Relaxed point defects in Ba2BiAlS4Se (Pnma)

Each is one defect in a periodic cell, named by the atoms that it adds and removes. Nearby atoms may have rearranged, and its site needn't be the most stable one. Unless it was free, the lattice is the bulk crystal's, which may come from another functional.

Mg in place of one Al atom (Al7Ba16Bi8MgS32Se8, charge +1), loosely relaxed in r2SCAN+rVV10:
72
Lattice="0 -8.9553 -9.0625 0 8.9553 -9.0625 12.1925 -8.9553 0" pbc="T T T"
S 8.775 -6.716 -17.004
Al 11.076 -6.718 -16.521
S 5.458 -4.956 -16.512
S 11.456 -8.496 -15.225
Se 2.681 -2.171 -14.729
Ba 8.212 -8.921 -14.538
Ba 8.214 -4.51 -14.541
Bi 0.116 -2.294 -13.901
S 6.055 -2.166 -13.808
S 6.14 -6.713 -13.344
Bi 12.054 -6.713 -13.303
S 9.42 -11.249 -12.48
Ba 3.979 -4.374 -12.516
S 9.421 -2.183 -12.481
Ba 3.904 -0.045 -12.534
Se 9.546 -6.712 -12.384
Al 7.255 -11.276 -11.974
S 0.696 -3.995 -11.961
Al 7.256 -2.16 -11.974
S 0.631 -0.452 -12.014
S 0.631 4.927 -12.005
S 6.777 -9.459 -10.686
S 6.779 -3.972 -10.682
Al 1.17 -2.19 -10.669
S 6.742 -0.403 -10.626
Se 3.475 -6.719 -10.249
S 3.339 -2.191 -10.17
Se 2.611 2.236 -10.192
Ba 10.109 -13.328 -10.131
Ba 10.06 -9.087 -10.135
Ba 10.061 -4.344 -10.13
Ba 10.109 -0.101 -10.133
S 0.397 2.234 -9.636
Bi 6.041 -6.719 -9.376
S 0.008 -6.719 -9.316
Bi 6.407 2.235 -9.13
S 12.166 -11.181 -8.823
Bi 6.226 -2.247 -8.75
S 12.167 -2.245 -8.821
Bi 6.227 -11.182 -8.749
S 8.993 -6.717 -8.188
Ba 2.149 -8.878 -8.054
Ba 2.148 -4.556 -8.059
Se 8.755 -11.233 -7.872
Se 8.754 -2.194 -7.873
Ba 2.168 -0.046 -7.884
Ba 2.171 4.521 -7.886
S 5.478 -8.483 -7.471
Mg 11.25 -6.719 -7.514
S 5.477 -4.95 -7.478
S 5.459 0.476 -7.444
S 11.456 -13.89 -6.168
S 11.625 -8.577 -6.08
Al 4.932 -6.714 -6.146
S 11.626 -4.856 -6.085
Al 4.926 2.24 -6.102
S 2.753 -6.715 -5.704
Se 2.679 -2.311 -5.668
Ba 8.276 -8.83 -5.64
Ba 8.275 -4.6 -5.643
S 2.769 2.239 -5.649
Bi 0.115 -2.187 -4.836
S 6.055 -2.318 -4.746
S 6.083 -6.712 -4.272
Bi 12.091 -6.713 -4.245
Ba 3.903 -4.432 -3.47
Ba 3.98 -0.106 -3.457
Se 9.545 -6.715 -3.356
S 0.7 -0.484 -2.902
S 6.742 -4.073 -1.558
Al 1.171 -2.283 -1.604
S 3.339 -2.285 -1.105

Mg in place of one Al atom (Al15Ba32Bi16MgS64Se16, charge -1), relaxed in r2SCAN+rVV10:
144
Lattice="12.1925 8.9553 -9.0625 12.1925 -8.9553 -9.0625 -12.1925 8.9553 -9.0625" pbc="T T T"
S 11.517 9.417 -24.246
Se 14.853 6.722 -23.864
Ba 8.224 9.033 -23.683
Bi 12.315 6.718 -22.99
S 6.121 11.194 -22.446
Ba 16.154 4.562 -21.633
S 9.428 6.711 -21.523
S 12.856 4.953 -21.081
Al 7.261 6.712 -21.037
Al 13.352 6.724 -19.755
S 6.751 4.937 -19.721
S 6.755 8.492 -19.722
Se 3.441 2.24 -19.328
Se 15.663 2.24 -19.331
Se 3.445 11.195 -19.324
S 3.337 6.715 -19.245
Ba 10.054 8.869 -19.157
Ba 10.057 4.53 -19.146
S 12.275 2.239 -18.542
Bi 6.015 2.239 -18.412
Bi 18.188 2.239 -18.447
Bi 5.977 11.194 -18.44
S -0.039 6.715 -17.891
S 12.151 6.722 -17.918
S -0.039 15.673 -17.891
Bi 6.209 6.709 -17.815
Ba 2.124 0.092 -17.116
Ba 14.293 0.099 -17.124
S 8.701 2.238 -17.067
Ba 2.124 4.386 -17.116
Ba 14.293 4.378 -17.124
Ba 2.13 9.033 -17.097
Ba 2.129 13.355 -17.097
S 21.04 2.238 -16.977
S 8.858 11.193 -16.992
Se 8.744 6.722 -16.929
Mg 11.019 2.239 -16.563
S 5.395 0.454 -16.531
S 17.624 0.462 -16.542
Al -1.18 2.239 -16.497
S 5.396 4.024 -16.531
S 17.624 4.016 -16.542
S 5.432 9.417 -16.531
Al -1.16 11.194 -16.482
S 5.433 12.972 -16.532
Al 4.915 2.239 -15.216
Al 17.117 2.239 -15.227
S -0.675 4.015 -15.184
S -0.659 9.422 -15.159
S 11.529 9.414 -15.185
Al 4.928 11.194 -15.215
S -0.659 12.966 -15.16
S 11.552 0.366 -15.139
S 11.553 4.11 -15.139
Se 14.839 -2.221 -14.803
Se 2.66 6.712 -14.802
Se 14.84 6.699 -14.804
Ba 8.233 0.111 -14.661
S 2.747 2.239 -14.726
S 14.952 2.239 -14.738
Ba 8.233 4.366 -14.661
S 2.762 11.194 -14.728
Ba -3.968 4.399 -14.621
Ba -3.969 9.036 -14.627
Ba 8.238 9.041 -14.622
Ba -3.968 13.352 -14.627
Bi 12.311 -2.185 -13.899
Bi 0.123 6.715 -13.928
Bi 12.311 6.663 -13.9
S 6.07 -2.234 -13.819
S 18.252 -2.242 -13.814
S 6.07 6.711 -13.819
S 6.118 2.239 -13.378
S -6.07 11.194 -13.378
S 6.131 11.194 -13.378
Bi -0.13 2.239 -13.278
Bi 12.056 2.238 -13.336
Bi -0.13 11.194 -13.216
Ba 16.135 -4.401 -12.554
Ba 3.957 -0.079 -12.573
Ba 16.146 -0.089 -12.568
Ba 3.957 4.557 -12.573
Ba 16.146 4.567 -12.568
Ba 3.962 8.872 -12.571
S 9.426 -2.235 -12.462
S -2.765 6.722 -12.46
S 9.427 6.712 -12.462
Se -2.665 2.238 -12.391
Se 9.532 2.238 -12.398
Se -2.682 11.194 -12.414
S 12.861 -4.033 -11.974
Al 7.263 -2.233 -11.977
S 0.66 -0.455 -12.013
S 12.866 -0.466 -11.959
S 0.659 4.933 -12.013
S 12.866 4.943 -11.959
Al -4.932 6.72 -11.975
Al 7.263 6.71 -11.977
S 0.664 8.48 -12.019
S 6.755 -4.014 -10.661
Al 13.36 -2.257 -10.669
S 6.755 -0.459 -10.658
S -5.438 4.941 -10.659
S 6.755 4.937 -10.657
Al 1.16 6.709 -10.693
Al 13.359 6.735 -10.67
S -5.441 8.496 -10.659
S 6.755 8.491 -10.662
Se 3.441 2.24 -10.259
S 3.327 -2.235 -10.208
S -8.855 6.719 -10.183
S 3.327 6.714 -10.208
Ba 10.064 -4.397 -10.094
Ba 10.064 -0.075 -10.093
Ba -2.137 4.563 -10.094
Ba 10.064 4.553 -10.093
Ba -2.136 8.903 -10.084
Ba 10.064 8.874 -10.095
Bi 5.975 2.239 -9.382
S 12.206 -6.717 -9.272
S 0.027 2.239 -9.279
S 12.226 2.239 -9.265
S -0.041 6.711 -8.856
Bi 6.207 -2.243 -8.753
Bi -5.983 6.724 -8.752
Bi 6.207 6.721 -8.753
Ba 2.125 0.073 -8.03
Ba 2.125 4.405 -8.03
Se 8.741 -2.238 -7.872
S 8.867 2.238 -7.922
Se -3.449 6.709 -7.866
Se 8.741 6.713 -7.872
S 5.43 0.461 -7.475
S 5.43 4.016 -7.476
Al -1.168 2.239 -7.433
Al 4.928 2.239 -6.156
S -0.663 4.019 -6.124
S 2.761 2.239 -5.677
Ba -3.954 4.391 -5.56
S 6.06 -2.236 -4.752
Bi -0.114 2.239 -4.211
Ba 3.943 -0.077 -3.491
Se -2.653 2.239 -3.332
S 0.668 -0.444 -2.913

Mg in place of one Al atom (Al15Ba32Bi16MgS64Se16, atomic moments summing to 0.6 μB), relaxed in r2SCAN+rVV10:
144
Lattice="12.1925 8.9553 -9.0625 12.1925 -8.9553 -9.0625 -12.1925 8.9553 -9.0625" pbc="T T T"
S 11.49 9.423 -24.272
Se 14.849 6.733 -23.871
Ba 8.223 9.029 -23.687
Bi 12.311 6.73 -23
S 6.119 11.194 -22.443
Ba 16.135 4.589 -21.649
S 9.426 6.731 -21.533
S 12.85 4.964 -21.094
Al 7.259 6.726 -21.044
Al 13.355 6.732 -19.765
S 6.763 4.948 -19.727
S 6.752 8.501 -19.723
Se 3.458 2.24 -19.321
Se 15.475 2.24 -19.337
Se 3.448 11.196 -19.318
Ba 10.065 4.582 -19.181
S 3.341 6.711 -19.241
Ba 10.057 8.88 -19.158
S 12.431 2.239 -18.601
Bi 6.026 2.239 -18.439
Bi 18.093 2.239 -18.416
Bi 5.978 11.194 -18.423
S -0.039 6.713 -17.889
S 12.162 6.727 -17.919
S -0.039 15.675 -17.89
Bi 6.213 6.718 -17.817
S 8.862 2.238 -17.182
Ba 14.329 0.013 -17.057
Ba 2.129 0.096 -17.117
Ba 2.129 4.382 -17.117
Ba 14.329 4.464 -17.057
Ba 2.132 9.032 -17.1
Ba 2.131 13.357 -17.1
S 20.99 2.238 -17.023
S 8.86 11.194 -16.992
Se 8.752 6.729 -16.937
Mg 11.151 2.238 -16.557
S 5.447 0.461 -16.543
S 17.601 0.464 -16.538
Al -1.21 2.239 -16.53
S 5.447 4.017 -16.543
S 17.6 4.013 -16.538
S 5.434 9.416 -16.515
Al -1.162 11.194 -16.497
S 5.435 12.972 -16.516
Al 4.938 2.239 -15.228
Al 17.103 2.239 -15.205
S -0.703 4.01 -15.21
S -0.659 9.42 -15.175
S 11.531 9.414 -15.184
Al 4.92 11.195 -15.204
S -0.659 12.968 -15.175
S 11.596 0.364 -15.143
S 11.596 4.113 -15.143
Se 14.846 -2.254 -14.773
Se 2.658 6.701 -14.809
Se 14.846 6.732 -14.774
Ba 8.263 0.102 -14.68
S 2.771 2.239 -14.734
S 14.939 2.239 -14.744
Ba 8.264 4.374 -14.68
S 2.752 11.194 -14.73
Ba -3.969 4.403 -14.625
Ba -3.96 9.033 -14.625
Ba 8.234 9.044 -14.623
Ba -3.96 13.355 -14.624
Bi 12.309 -2.208 -13.884
Bi 0.119 6.704 -13.939
Bi 12.309 6.685 -13.885
S 6.072 -2.228 -13.829
S 18.251 -2.232 -13.821
S 6.072 6.706 -13.83
S 6.143 2.239 -13.393
S -6.054 11.194 -13.378
Bi -0.135 2.239 -13.303
Bi 12.081 2.238 -13.318
Bi -0.114 11.194 -13.254
S 6.094 11.194 -13.342
Ba 16.145 -4.406 -12.551
Ba 3.967 -0.075 -12.576
Ba 3.966 4.554 -12.576
Ba 16.145 4.572 -12.55
Ba 3.943 8.845 -12.587
S 9.424 -2.237 -12.467
Ba 16.145 -0.094 -12.55
S -2.766 6.703 -12.472
S 9.424 6.714 -12.468
Se -2.664 2.238 -12.404
Se 9.547 2.238 -12.426
Se -2.653 11.194 -12.393
S 12.862 -4.041 -11.963
Al 7.258 -2.238 -11.982
S 12.867 -0.471 -11.957
S 0.661 -0.448 -12.023
S 0.661 4.926 -12.024
S 12.867 4.949 -11.958
Al -4.934 6.707 -11.982
Al 7.258 6.715 -11.983
S 0.658 8.469 -12.033
S 6.738 -4.019 -10.659
Al 13.362 -2.26 -10.664
S 6.761 -0.459 -10.663
S -5.441 4.932 -10.661
S 6.761 4.936 -10.664
Al 1.163 6.702 -10.703
Al 13.362 6.738 -10.665
S -5.43 8.486 -10.666
S 6.739 8.497 -10.661
Se 3.449 2.24 -10.263
S 3.326 -2.233 -10.205
S -8.852 6.724 -10.18
S 3.326 6.712 -10.205
Ba 10.059 -4.394 -10.107
Ba 10.065 -0.072 -10.099
Ba 10.065 4.549 -10.1
Ba -2.135 4.553 -10.096
Ba -2.128 8.851 -10.119
Ba 10.059 8.871 -10.107
Bi 5.982 2.239 -9.377
S 12.198 -6.717 -9.29
S 0.03 2.239 -9.277
S 12.227 2.239 -9.276
S -0.031 6.706 -8.858
Bi 6.215 -2.222 -8.76
Bi -5.979 6.715 -8.755
Bi 6.215 6.7 -8.76
Ba 2.131 0.086 -8.025
Ba 2.13 4.393 -8.025
Se 8.745 -2.238 -7.878
S 8.863 2.239 -7.924
Se -3.44 6.702 -7.875
Se 8.745 6.713 -7.879
S 5.438 0.462 -7.473
S 5.438 4.017 -7.474
Al -1.166 2.239 -7.431
Al 4.936 2.24 -6.152
S -0.661 4.019 -6.122
S 2.77 2.239 -5.669
Ba -3.958 4.389 -5.56
S 6.058 -2.246 -4.759
Bi -0.116 2.239 -4.212
Ba 3.953 -0.071 -3.489
Se -2.656 2.238 -3.339
S 0.669 -0.437 -2.902
